Relaxed structures from a DFT study of the intrinsic stacking fault on (111) in a random zinc-blende GaAs0.75P0.25 alloy

They can include metastable forms and reference structures, such as a clean host or a free molecule. Learned potentials proposed many of the starting structures, and made any amorphous part.

The alloy (54 As, 72 Ga and 18 P atoms), relaxed in r2SCAN:
144
Lattice="11.9064 -6.8742 0 0 13.7483 0 0 -2.2914 19.4757" pbc="T T T"
Ga 9.986 -5.748 0.372
Ga 7.934 -2.302 0.401
Ga 1.933 1.134 0.366
Ga 9.971 1.123 0.381
Ga 7.949 4.574 0.411
Ga 0.001 4.654 0.371
Ga 1.924 8.042 0.364
Ga 3.914 11.413 0.358
Ga 0.055 11.488 0.358
Ga 5.962 1.142 0.469
Ga 3.956 4.592 0.494
Ga 5.948 8.001 0.466
As 9.917 -5.726 2.816
As 3.979 -2.296 2.803
As 7.915 -2.289 2.837
As 9.904 1.15 2.832
As 2.009 1.167 2.814
P 5.951 1.173 2.848
As 0.021 4.599 2.82
As 1.996 7.995 2.82
P 5.94 7.986 2.844
As 0.015 11.461 2.81
P 3.983 4.593 2.873
As 7.902 4.583 2.854
Ga 7.876 -4.617 3.611
Ga 9.927 -1.153 3.642
Ga 2.001 -1.136 3.639
Ga 5.936 -1.072 3.618
Ga 0.006 2.3 3.635
Ga 4.019 2.333 3.623
Ga 9.917 5.719 3.633
Ga 4.015 9.141 3.604
Ga 0.007 9.156 3.642
Ga 7.886 2.276 3.68
Ga 2.034 5.69 3.685
Ga 5.906 5.747 3.673
As 3.974 9.129 6.047
As 7.924 -4.611 6.06
As 1.995 -1.135 6.08
As 5.951 -1.113 6.069
As 9.931 -1.137 6.076
As 0.02 2.31 6.077
As 3.989 2.329 6.089
P 7.91 2.304 6.067
As 11.894 2.268 6.082
P 2.011 5.714 6.071
P 5.935 5.704 6.06
As 9.896 5.703 6.072
Ga 3.978 6.807 6.84
Ga 11.89 -6.875 6.88
Ga 5.95 -3.431 6.865
Ga 9.916 -3.444 6.879
Ga 3.97 0.031 6.938
Ga 7.946 0.069 6.864
Ga 9.86 3.387 6.869
Ga 1.996 3.497 6.924
Ga 6.001 3.472 6.902
Ga 0.066 6.827 6.871
Ga 7.867 6.827 6.858
Ga 1.987 10.302 6.863
As 5.945 -3.416 9.308
As 9.952 -3.438 9.324
As 0.019 0.02 9.315
P 3.968 0.047 9.309
As 7.926 0.029 9.307
P 2.004 3.441 9.309
P 5.942 3.443 9.295
As 9.881 3.425 9.324
As 0.013 6.84 9.328
As 3.971 6.838 9.285
As 7.917 6.84 9.309
As 2 10.327 9.3
Ga 9.909 -5.74 10.134
Ga 7.953 -2.281 10.119
Ga 3.969 -2.201 10.105
Ga 2.033 1.194 10.083
Ga 5.909 1.193 10.066
Ga 3.969 4.522 10.085
Ga 11.896 4.583 10.104
Ga 1.999 8.018 10.115
Ga 5.942 8.017 10.121
Ga 9.927 1.134 10.184
Ga 0.071 4.537 10.19
Ga 7.865 4.545 10.184
As 5.974 1.175 12.526
As 9.91 -5.731 12.593
As 3.969 -2.274 12.563
As 7.979 -2.28 12.573
P 9.93 1.141 12.571
As 1.982 1.183 12.553
P 0.005 4.58 12.591
As 3.957 4.569 12.553
P 7.932 4.564 12.578
As 11.879 4.562 12.556
As 1.96 8.008 12.565
As 5.963 8 12.575
Ga 7.983 0.038 13.346
Ga 9.873 3.4 13.348
Ga 5.974 -3.433 13.379
Ga 9.98 -3.417 13.427
Ga 0.006 -0.012 13.374
Ga 3.982 0.035 13.378
Ga 11.858 -0.031 13.355
Ga 1.939 3.477 13.44
Ga 5.985 3.466 13.37
Ga 7.94 6.804 13.419
Ga 3.953 6.867 13.381
Ga 1.973 10.307 13.393
As 11.902 -6.85 15.83
As 5.983 -3.464 15.829
P 9.945 -3.443 15.824
As 3.965 0.022 15.826
As 7.946 -0.004 15.807
As 11.901 -0.035 15.824
P 1.949 3.452 15.835
As 5.946 3.453 15.825
As 9.912 3.457 15.815
As 3.962 6.85 15.837
P 7.949 6.871 15.81
As 1.986 10.308 15.854
Ga 9.874 -5.699 16.58
Ga 3.993 -2.286 16.646
Ga 8 -2.318 16.607
Ga 1.982 1.218 16.622
Ga 9.922 1.152 16.635
Ga 3.907 4.54 16.632
Ga 7.929 4.644 16.633
Ga 6 7.958 16.615
Ga 11.892 -2.347 16.662
Ga 5.961 1.149 16.652
Ga 1.978 8.004 16.688
Ga 0 11.474 16.682
As 9.932 -5.721 19.034
P 0 4.594 19.045
As 3.962 -2.298 19.084
As 7.953 -2.292 19.06
As 5.941 1.146 19.102
As 9.955 1.148 19.071
As 1.981 1.168 19.069
As 3.941 4.581 19.085
As 7.95 4.59 19.078
P 1.963 8.007 19.061
As 5.946 7.991 19.064
P 0.011 11.447 19.056

The alloy (54 As, 72 Ga and 18 P atoms), relaxed in r2SCAN:
144
Lattice="11.9064 -6.8742 0 0 13.7483 0 1.9844 1.1457 19.4762" pbc="T T T"
Ga 7.932 -2.302 0.409
Ga 11.91 -2.219 0.373
Ga 1.937 1.133 0.373
Ga 9.972 1.122 0.377
Ga 7.948 4.578 0.406
Ga 1.922 8.039 0.355
Ga 9.982 7.998 0.372
Ga 3.919 11.416 0.36
Ga 0.051 11.488 0.353
Ga 5.961 1.14 0.476
Ga 3.955 4.592 0.493
Ga 5.949 8.003 0.46
As 7.913 -2.292 2.844
As 11.926 -2.278 2.821
As 9.903 1.147 2.829
As 2.008 1.162 2.819
As 11.917 4.584 2.807
As 1.994 7.99 2.812
P 5.939 7.984 2.839
As 9.914 8.018 2.817
As 3.98 11.451 2.804
P 5.949 1.169 2.854
P 3.981 4.59 2.873
As 7.899 4.581 2.85
Ga 11.911 -4.576 3.635
Ga 9.926 -1.153 3.643
Ga 5.936 -1.075 3.623
Ga 4.017 2.332 3.626
Ga 11.914 2.28 3.637
Ga 9.914 5.715 3.634
Ga 4.013 9.138 3.598
Ga 7.874 9.128 3.613
Ga 1.999 12.607 3.639
Ga 7.886 2.275 3.679
Ga 2.033 5.688 3.685
Ga 5.905 5.746 3.671
As 3.975 9.132 6.042
As 11.929 -4.56 6.078
As 5.955 -1.111 6.073
As 9.934 -1.13 6.078
As 3.989 2.332 6.091
P 7.913 2.307 6.066
As 11.898 2.272 6.077
P 2.012 5.716 6.071
P 5.936 5.706 6.058
As 9.895 5.705 6.073
As 7.926 9.141 6.06
As 1.997 12.612 6.08
Ga 3.977 6.811 6.834
Ga 9.918 -3.439 6.878
Ga 3.972 0.032 6.935
Ga 11.976 -0.041 6.87
Ga 7.949 0.074 6.869
Ga 9.865 3.387 6.868
Ga 1.997 3.501 6.93
Ga 6.001 3.472 6.9
Ga 7.865 6.831 6.86
Ga 11.892 6.874 6.874
Ga 1.988 10.301 6.869
Ga 5.95 10.318 6.865
As 9.951 -3.434 9.322
P 3.971 0.044 9.304
As 7.926 0.029 9.313
As 11.922 -0.031 9.327
P 2.005 3.444 9.318
P 5.939 3.438 9.292
As 9.885 3.419 9.322
As 3.966 6.84 9.279
As 7.912 6.841 9.311
As 11.927 6.89 9.307
As 1.999 10.32 9.309
As 5.941 10.331 9.307
Ga 7.947 -2.283 10.118
Ga 2.036 1.188 10.073
Ga 5.906 1.19 10.074
Ga 3.975 4.533 10.085
Ga 11.896 4.583 10.109
Ga 1.999 8.011 10.134
Ga 5.93 8.017 10.123
Ga 9.913 8.01 10.12
Ga 3.968 11.548 10.104
Ga 11.973 -2.328 10.193
Ga 9.932 1.128 10.191
Ga 7.866 4.538 10.168
As 1.989 1.171 12.538
As 5.97 1.169 12.539
As 7.971 -2.284 12.572
P 11.906 -2.281 12.594
P 9.936 1.133 12.579
As 3.968 4.588 12.553
P 7.933 4.556 12.554
As 11.879 4.564 12.563
As 1.963 7.999 12.591
As 5.947 8.002 12.58
As 9.916 8.019 12.574
As 3.969 11.479 12.562
Ga 7.986 0.032 13.349
Ga 9.867 3.394 13.339
Ga 9.975 -3.419 13.414
Ga 3.978 0.029 13.402
Ga 11.859 -0.026 13.412
Ga 1.947 3.471 13.378
Ga 5.989 3.468 13.363
Ga 7.939 6.801 13.361
Ga 3.955 6.871 13.447
Ga 11.915 6.873 13.371
Ga 1.979 10.308 13.389
Ga 5.965 10.317 13.388
P 9.942 -3.422 15.806
As 7.967 -0.019 15.808
P 11.907 -0.014 15.815
As 9.916 3.418 15.803
As 1.969 3.47 15.835
As 5.95 3.459 15.816
P 3.939 6.879 15.838
As 7.93 6.869 15.818
As 11.914 6.901 15.829
As 1.991 10.283 15.845
As 5.952 10.291 15.842
As 3.972 0.005 15.86
Ga 7.99 -2.341 16.608
Ga 11.854 -2.255 16.603
Ga 9.974 1.113 16.619
Ga 5.982 1.155 16.642
Ga 3.967 4.649 16.623
Ga 11.901 4.586 16.622
Ga 1.964 7.956 16.643
Ga 5.897 7.973 16.627
Ga 9.915 8.086 16.609
Ga 1.991 1.174 16.695
Ga 7.942 4.576 16.665
Ga 3.972 11.45 16.699
P 1.981 8.028 19.032
As 7.933 -2.316 19.06
As 11.917 -2.282 19.05
P 1.998 1.14 19.065
As 5.95 1.141 19.082
As 9.935 1.144 19.069
As 3.966 4.601 19.071
As 7.924 4.581 19.111
As 11.934 4.584 19.061
As 5.928 8.018 19.081
As 9.932 8.031 19.061
P 3.951 11.448 19.069

The alloy (54 As, 72 Ga and 18 P atoms), relaxed in r2SCAN:
144
Lattice="11.9064 -6.8742 0 0 13.7483 0 -1.9844 1.1457 19.476" pbc="T T T"
Ga 9.986 -5.749 0.368
Ga 7.936 -2.303 0.403
Ga 1.934 1.134 0.373
Ga 9.974 1.12 0.382
Ga 7.946 4.576 0.406
Ga 0.002 4.656 0.374
Ga 1.923 8.041 0.361
Ga 3.913 11.415 0.358
Ga 0.057 11.491 0.358
Ga 5.961 1.141 0.472
Ga 3.955 4.594 0.495
Ga 5.946 7.999 0.46
As 3.982 -2.298 2.802
As 7.918 -2.293 2.839
As 9.908 1.145 2.832
As 2.01 1.164 2.82
P 5.953 1.17 2.85
As 0.023 4.597 2.822
As 1.998 7.991 2.816
P 5.941 7.982 2.839
As 9.919 8.017 2.814
As 0.018 11.46 2.81
P 3.984 4.59 2.874
As 7.902 4.58 2.85
Ga 9.928 -1.155 3.644
Ga 2.005 -1.139 3.642
Ga 5.938 -1.074 3.618
Ga 0.005 2.299 3.637
Ga 4.02 2.331 3.625
Ga 9.916 5.715 3.632
Ga 4.016 9.139 3.6
Ga 7.877 9.127 3.609
Ga 0.01 9.156 3.64
Ga 7.888 2.274 3.677
Ga 2.035 5.689 3.687
Ga 5.907 5.745 3.673
As 3.973 9.134 6.044
As 1.997 -1.134 6.082
As 5.952 -1.109 6.069
As 9.928 -1.132 6.077
As 0.014 2.315 6.079
As 3.987 2.33 6.091
P 7.911 2.306 6.064
P 2.008 5.718 6.073
P 5.932 5.705 6.06
As 9.891 5.703 6.072
As -0.011 9.149 6.079
As 7.923 9.139 6.058
Ga 3.975 6.813 6.839
Ga 5.95 -3.428 6.861
Ga 9.911 -3.438 6.884
Ga 3.973 0.032 6.943
Ga 7.946 0.073 6.866
Ga 9.86 3.386 6.87
Ga 1.993 3.498 6.925
Ga 6.002 3.47 6.899
Ga 0.063 6.835 6.867
Ga 7.862 6.829 6.858
Ga 1.987 10.304 6.87
Ga -0.017 13.747 6.87
As 5.946 -3.413 9.303
As 9.946 -3.431 9.329
As 0.024 0.013 9.301
P 3.975 0.042 9.315
As 7.926 0.029 9.311
P 2.005 3.44 9.309
P 5.946 3.435 9.291
As 9.883 3.416 9.327
As 0.009 6.848 9.323
As 3.97 6.844 9.283
As 7.913 6.838 9.309
As 2.001 10.324 9.309
Ga 7.941 -2.274 10.133
Ga 3.973 -2.207 10.113
Ga 2.034 1.185 10.075
Ga 5.914 1.188 10.082
Ga 3.978 4.526 10.067
Ga 1.992 8.013 10.125
Ga 5.94 8.027 10.121
Ga 9.917 8.004 10.11
Ga -0.013 11.456 10.106
Ga 9.923 1.126 10.202
Ga 7.868 4.539 10.178
Ga 0.071 4.55 10.18
As 1.982 1.167 12.541
As 5.983 1.167 12.549
As 3.971 4.575 12.527
As 3.974 -2.28 12.572
As 7.962 -2.269 12.592
P 9.924 1.131 12.596
P 0.003 4.6 12.576
P 7.936 4.558 12.57
As 1.95 8.001 12.578
As 5.961 8.017 12.577
As 9.921 8.011 12.56
As -0.034 11.437 12.559
Ga 5.971 -3.429 13.438
Ga 9.98 -3.423 13.365
Ga 3.982 0.029 13.385
Ga 7.986 0.038 13.422
Ga 9.872 3.391 13.355
Ga 1.945 3.476 13.361
Ga 5.986 3.468 13.368
Ga -0.057 6.848 13.412
Ga 7.947 6.809 13.368
Ga 3.958 6.867 13.372
Ga 1.968 10.308 13.385
Ga 0.001 13.737 13.381
P 5.965 -3.423 15.822
As 9.921 -3.409 15.826
As 0.007 -0.005 15.846
As 3.998 -0.019 15.833
P 7.953 0.001 15.82
As 5.96 3.432 15.822
As 9.917 3.402 15.823
As 1.971 3.46 15.815
P -0.041 6.876 15.817
As 3.957 6.881 15.825
As 7.94 6.888 15.828
As 1.98 10.29 15.839
Ga 7.895 -2.253 16.583
Ga 6.014 1.12 16.618
Ga 2.006 1.155 16.645
Ga 7.94 4.585 16.646
Ga -0.004 4.653 16.631
Ga 1.916 7.972 16.62
Ga 5.945 8.083 16.617
Ga 4.014 11.404 16.622
Ga 9.931 -5.709 16.681
Ga 9.907 1.086 16.653
Ga 3.968 4.582 16.654
Ga -0.005 11.443 16.686
As 7.952 -2.282 19.036
P 9.923 1.156 19.038
P 9.936 -5.736 19.056
As 1.976 1.142 19.084
As 5.968 1.145 19.068
As -0.004 4.605 19.076
As 3.952 4.582 19.103
As 7.971 4.585 19.078
As 1.953 8.017 19.077
As 5.965 8.029 19.067
P -0.022 11.446 19.06
As 3.96 11.431 19.069

The alloy (54 As, 72 Ga and 18 P atoms), relaxed in r2SCAN:
144
Lattice="11.9064 -6.8742 0 0 13.7483 0 1.9844 1.1457 19.4762" pbc="T T T"
Ga 7.933 -2.306 0.41
Ga 11.912 -2.214 0.393
Ga 1.931 1.136 0.377
Ga 9.965 1.117 0.375
Ga 7.944 4.57 0.412
Ga 1.933 8.045 0.358
Ga 9.98 7.998 0.369
Ga 3.922 11.416 0.362
Ga 0.05 11.486 0.359
Ga 5.952 1.135 0.483
Ga 3.956 4.597 0.482
Ga 5.961 8.009 0.477
As 7.917 -2.293 2.845
As 11.93 -2.275 2.836
As 9.901 1.145 2.828
As 2.007 1.164 2.822
As 11.919 4.583 2.81
As 2.002 7.992 2.815
As 9.915 8.018 2.816
As 3.983 11.451 2.807
P 5.948 1.17 2.858
P 3.982 4.593 2.865
As 7.9 4.578 2.855
P 5.946 7.99 2.852
Ga 11.909 -4.577 3.641
Ga 9.925 -1.152 3.648
Ga 5.938 -1.075 3.625
Ga 4.016 2.335 3.625
Ga 11.915 2.277 3.635
Ga 9.914 5.715 3.634
Ga 4.017 9.141 3.608
Ga 7.88 9.131 3.623
Ga 2 12.607 3.641
Ga 7.885 2.272 3.684
Ga 2.039 5.691 3.69
Ga 5.905 5.746 3.67
As 11.922 -4.563 6.083
As 5.952 -1.112 6.074
As 9.928 -1.132 6.082
As 3.984 2.33 6.09
P 7.909 2.303 6.07
As 11.895 2.269 6.076
P 2.013 5.717 6.076
P 5.933 5.703 6.058
As 9.891 5.701 6.074
As 3.974 9.131 6.052
As 7.926 9.141 6.069
As 1.991 12.61 6.082
Ga 3.98 6.809 6.845
Ga 9.916 -3.438 6.891
Ga 3.968 0.03 6.935
Ga 11.973 -0.043 6.87
Ga 7.945 0.07 6.875
Ga 9.862 3.384 6.869
Ga 1.993 3.499 6.927
Ga 5.998 3.47 6.901
Ga 7.863 6.828 6.859
Ga 11.886 6.871 6.881
Ga 1.984 10.3 6.871
Ga 5.95 10.319 6.87
As 9.956 -3.426 9.336
P 3.969 0.044 9.305
As 7.926 0.03 9.321
As 11.926 -0.027 9.326
P 2.006 3.443 9.313
P 5.941 3.437 9.294
As 9.886 3.417 9.324
As 3.98 6.84 9.291
As 7.915 6.84 9.308
As 11.923 6.891 9.316
As 1.999 10.323 9.311
As 5.948 10.339 9.311
Ga 7.95 -2.278 10.132
Ga 2.034 1.188 10.069
Ga 5.903 1.188 10.071
Ga 3.973 4.523 10.083
Ga 11.893 4.581 10.11
Ga 2.005 8.011 10.121
Ga 5.947 8.029 10.121
Ga 9.906 8.013 10.119
Ga 3.968 11.546 10.101
Ga 11.986 -2.321 10.19
Ga 9.933 1.128 10.187
Ga 7.868 4.539 10.162
As 1.982 1.168 12.521
As 5.965 1.168 12.522
As 3.964 4.575 12.539
P 7.931 4.556 12.535
As 3.964 11.472 12.546
As 7.969 -2.274 12.578
P 11.917 -2.275 12.578
P 9.928 1.13 12.562
As 11.877 4.565 12.552
As 1.97 7.996 12.562
As 5.961 8.011 12.564
As 9.911 8.022 12.56
Ga 11.905 -4.528 13.349
Ga 7.989 2.304 13.312
Ga 11.86 2.253 13.349
Ga 5.997 5.684 13.34
Ga 9.858 5.699 13.337
Ga 5.96 -1.128 13.37
Ga 9.978 -1.115 13.386
Ga 3.972 2.289 13.379
Ga 1.955 5.7 13.411
Ga 3.958 9.161 13.38
Ga 7.938 9.175 13.422
Ga 1.964 12.617 13.368
As 11.895 -4.55 15.809
As 5.975 -1.16 15.827
P 9.944 -1.157 15.786
As 11.903 2.25 15.809
As 3.955 2.306 15.831
As 7.952 2.278 15.775
P 1.97 5.735 15.809
As 5.954 5.738 15.797
As 9.889 5.734 15.798
As 3.978 9.156 15.839
P 7.948 9.182 15.806
As 1.983 12.611 15.827
Ga 8.01 -2.322 16.582
Ga 11.912 -2.226 16.59
Ga 9.911 1.074 16.608
Ga 5.963 1.153 16.629
Ga 3.92 4.632 16.61
Ga 7.92 4.562 16.649
Ga 11.887 4.57 16.614
Ga 6.023 8.051 16.617
Ga 9.873 8.054 16.601
Ga 1.967 1.159 16.683
Ga 1.99 7.963 16.655
Ga 3.972 11.454 16.687
P 1.989 8.032 19.05
As 7.936 -2.316 19.051
As 11.928 -2.276 19.051
P 1.994 1.136 19.066
As 5.941 1.142 19.083
As 9.92 1.136 19.069
As 3.957 4.606 19.071
As 7.919 4.573 19.107
As 11.932 4.58 19.065
As 5.951 8.033 19.082
As 9.929 8.02 19.065
P 3.952 11.453 19.069

The alloy (54 As, 72 Ga and 18 P atoms), relaxed in r2SCAN:
144
Lattice="11.9064 -6.8742 0 0 13.7483 0 -1.9844 1.1457 19.4759" pbc="T T T"
Ga 9.993 -5.753 0.383
Ga 7.941 -2.304 0.39
Ga 1.926 1.138 0.369
Ga 9.968 1.119 0.393
Ga 7.941 4.572 0.408
Ga 0.012 4.654 0.389
Ga 1.928 8.039 0.359
Ga 3.905 11.418 0.376
Ga 0.05 11.49 0.353
Ga 5.945 1.15 0.473
Ga 3.954 4.595 0.499
Ga 5.956 7.998 0.463
As 3.975 -2.295 2.817
As 7.92 -2.293 2.831
As 9.903 1.146 2.84
As 2.003 1.166 2.818
As 0.026 4.597 2.834
As 2.002 7.992 2.816
P 5.944 7.984 2.843
As 9.918 8.017 2.825
As 0.013 11.461 2.806
P 5.944 1.175 2.851
P 3.981 4.592 2.876
As 7.897 4.577 2.853
Ga 9.927 -1.155 3.647
Ga 1.995 -1.136 3.646
Ga 5.94 -1.073 3.614
Ga 0.005 2.298 3.646
Ga 4.013 2.333 3.628
Ga 9.913 5.712 3.634
Ga 4.019 9.139 3.606
Ga 7.878 9.131 3.614
Ga 0.011 9.156 3.637
Ga 7.883 2.273 3.683
Ga 2.037 5.692 3.693
Ga 5.905 5.746 3.674
As 1.993 -1.136 6.086
As 5.956 -1.111 6.067
As 9.932 -1.135 6.08
As 0.02 2.311 6.087
As 3.987 2.331 6.092
P 7.911 2.302 6.07
P 2.016 5.717 6.079
P 5.936 5.704 6.061
As 9.895 5.7 6.073
As -0.008 9.145 6.077
As 3.979 9.131 6.05
As 7.929 9.14 6.063
Ga 3.982 6.811 6.847
Ga 5.954 -3.428 6.867
Ga 9.917 -3.44 6.889
Ga 3.972 0.03 6.934
Ga 7.948 0.069 6.874
Ga 9.863 3.383 6.869
Ga 1.995 3.499 6.931
Ga 6.002 3.471 6.901
Ga 0.068 6.832 6.868
Ga 7.867 6.827 6.857
Ga 1.988 10.3 6.871
Ga -0.019 13.745 6.885
As 5.946 -3.408 9.311
As 9.951 -3.429 9.334
As 0.012 0.016 9.318
P 3.967 0.045 9.304
As 7.924 0.028 9.32
P 2.002 3.443 9.316
P 5.941 3.44 9.294
As 9.88 3.417 9.325
As 0.013 6.846 9.324
As 3.975 6.843 9.294
As 7.914 6.837 9.307
As 1.995 10.323 9.31
Ga 7.95 -2.279 10.135
Ga 3.965 -2.2 10.098
Ga 2.03 1.187 10.071
Ga 5.904 1.19 10.067
Ga 3.972 4.525 10.077
Ga 1.997 8.011 10.122
Ga 5.949 8.028 10.119
Ga 9.902 8.012 10.12
Ga -0.019 11.453 10.107
Ga 9.93 1.128 10.188
Ga 7.867 4.539 10.173
Ga 0.074 4.553 10.188
As 3.964 -2.275 12.541
As 1.978 1.167 12.525
As 5.971 1.17 12.516
As 3.967 4.576 12.53
As -0.033 11.436 12.548
As 7.976 -2.275 12.583
P 9.931 1.133 12.565
P 0.006 4.6 12.575
P 7.936 4.557 12.551
As 1.962 7.996 12.563
As 5.973 8.009 12.562
As 9.911 8.021 12.562
Ga -0.009 2.349 13.35
Ga 7.994 2.301 13.324
Ga 5.994 5.683 13.347
Ga 9.867 5.703 13.35
Ga 7.945 -4.574 13.437
Ga 5.964 -1.126 13.359
Ga 9.981 -1.106 13.395
Ga 3.976 2.291 13.364
Ga 1.955 5.692 13.399
Ga -0.052 9.132 13.364
Ga 3.963 9.156 13.354
Ga 1.955 12.609 13.365
P 7.957 -4.566 15.825
As 5.978 -1.156 15.811
P 9.952 -1.143 15.799
As -0.021 2.33 15.81
As 3.958 2.31 15.811
As 7.958 2.269 15.791
P 1.97 5.724 15.792
As 5.944 5.735 15.805
As 9.906 5.74 15.815
As -0.008 9.13 15.829
As 3.979 9.148 15.803
As 1.97 12.601 15.823
Ga 8.014 -2.307 16.577
Ga 1.969 1.161 16.633
Ga 5.95 1.152 16.626
Ga 3.906 4.621 16.62
Ga 7.927 4.567 16.63
Ga 0.011 4.653 16.598
Ga 1.999 7.951 16.61
Ga 6.014 8.056 16.608
Ga 3.973 11.443 16.63
Ga 9.882 -5.692 16.65
Ga 9.917 1.079 16.665
Ga -0.017 11.442 16.678
As 7.974 -2.29 19.042
P 9.931 8.011 19.044
As 1.966 1.14 19.085
As 5.954 1.153 19.08
P 9.92 1.153 19.056
As -0.001 4.607 19.062
As 3.941 4.591 19.088
As 7.964 4.578 19.075
As 1.969 8.016 19.078
As 5.978 8.023 19.07
P -0.023 11.446 19.064
As 3.95 11.436 19.083

The alloy (54 As, 72 Ga and 18 P atoms), relaxed in r2SCAN:
144
Lattice="11.9064 -6.8742 0 0 13.7483 0 0 -2.2914 19.4761" pbc="T T T"
Ga 0.052 11.475 0.345
Ga 9.986 -5.758 0.377
Ga 7.937 -2.296 0.405
Ga 1.929 1.126 0.383
Ga 9.968 1.123 0.395
Ga 7.948 4.56 0.421
Ga 0.002 4.667 0.369
Ga 1.926 8.051 0.38
Ga 3.914 11.414 0.362
Ga 5.96 1.139 0.466
Ga 3.955 4.598 0.485
Ga 5.951 8.007 0.468
As 9.917 -5.732 2.821
As 3.977 -2.298 2.807
As 7.917 -2.288 2.841
As 9.901 1.146 2.842
As 2.006 1.16 2.827
P 5.95 1.17 2.847
As 0.022 4.603 2.82
As 1.999 7.995 2.831
P 5.943 7.989 2.846
As 0.013 11.454 2.801
P 3.983 4.594 2.867
As 7.902 4.572 2.861
Ga 7.879 -4.616 3.615
Ga 9.928 -1.154 3.65
Ga 1.996 -1.144 3.644
Ga 5.936 -1.073 3.619
Ga 0.004 2.302 3.637
Ga 4.019 2.334 3.62
Ga 9.918 5.712 3.634
Ga 4.018 9.142 3.612
Ga 0.007 9.155 3.644
Ga 7.883 2.27 3.689
Ga 2.036 5.69 3.689
Ga 5.906 5.747 3.67
As 7.928 -4.604 6.063
As 1.991 -1.136 6.085
As 5.953 -1.108 6.07
As 9.931 -1.131 6.083
As 0.018 2.316 6.08
As 3.987 2.333 6.086
P 7.908 2.305 6.074
As 11.896 2.274 6.082
P 2.013 5.719 6.075
P 5.935 5.707 6.058
As 9.895 5.703 6.074
As 3.977 9.135 6.054
Ga 3.98 6.812 6.844
Ga 11.887 -6.873 6.881
Ga 5.953 -3.425 6.869
Ga 9.917 -3.437 6.89
Ga 3.969 0.032 6.933
Ga 7.947 0.071 6.875
Ga 9.861 3.385 6.872
Ga 1.995 3.5 6.926
Ga 5.998 3.474 6.901
Ga 0.068 6.834 6.87
Ga 7.866 6.831 6.856
Ga 1.986 10.301 6.876
As 5.948 -3.412 9.312
As 9.955 -3.432 9.335
As 0.014 0.014 9.315
P 3.967 0.041 9.303
As 7.927 0.026 9.32
P 2.004 3.439 9.312
P 5.939 3.438 9.294
As 9.882 3.413 9.327
As 0.016 6.845 9.326
As 3.977 6.838 9.291
As 7.915 6.836 9.307
As 1.998 10.317 9.315
Ga 9.905 -5.739 10.123
Ga 7.952 -2.281 10.131
Ga 3.967 -2.204 10.101
Ga 2.032 1.185 10.07
Ga 5.904 1.188 10.062
Ga 3.97 4.523 10.081
Ga 11.89 4.578 10.103
Ga 2.002 8.005 10.126
Ga 5.948 8.026 10.12
Ga 9.932 1.125 10.194
Ga 7.867 4.537 10.167
Ga 0.078 4.552 10.186
As 3.964 -2.276 12.545
As 1.979 1.17 12.523
As 5.969 1.172 12.51
As 3.961 4.58 12.537
P 7.934 4.556 12.542
As 11.875 4.564 12.543
As 9.911 -5.726 12.566
As 7.974 -2.273 12.577
P 9.931 1.131 12.573
P 0.011 4.603 12.573
As 1.966 7.991 12.568
As 5.965 8.009 12.563
Ga 11.902 -4.517 13.348
Ga 7.988 2.303 13.319
Ga 5.995 5.681 13.341
Ga 9.866 5.697 13.343
Ga 7.938 -4.571 13.426
Ga 1.956 -1.135 13.363
Ga 5.965 -1.122 13.353
Ga 9.984 -1.116 13.394
Ga 3.978 2.292 13.365
Ga 11.863 2.26 13.358
Ga 1.95 5.694 13.425
Ga 3.958 9.156 13.372
P 7.946 -4.561 15.811
As 11.892 -4.533 15.807
As 5.98 -1.15 15.804
P 9.952 -1.161 15.797
As 1.972 -1.143 15.82
As 3.962 2.308 15.812
As 7.947 2.272 15.784
P 1.963 5.724 15.829
As 5.949 5.731 15.796
As 9.903 5.73 15.807
As 0.002 9.134 15.82
As 3.975 9.15 15.826
Ga 9.879 -5.691 16.593
Ga 3.979 -2.289 16.632
Ga 8.004 -2.308 16.581
Ga 5.949 1.147 16.639
Ga 9.917 1.074 16.603
Ga 1.971 1.165 16.633
Ga 3.919 4.619 16.621
Ga 7.925 4.565 16.64
Ga 6.016 8.044 16.606
Ga 0 4.648 16.651
Ga 11.894 4.571 16.673
Ga 1.992 7.957 16.656
P 0.002 4.618 19.048
P 1.969 8.003 19.049
As 9.937 -5.723 19.051
As 3.957 -2.298 19.084
As 7.955 -2.289 19.051
As 5.936 1.145 19.099
As 9.947 1.134 19.057
As 1.975 1.159 19.085
As 3.942 4.599 19.086
As 7.947 4.573 19.092
As 5.949 8.003 19.066
P 0.011 11.439 19.059
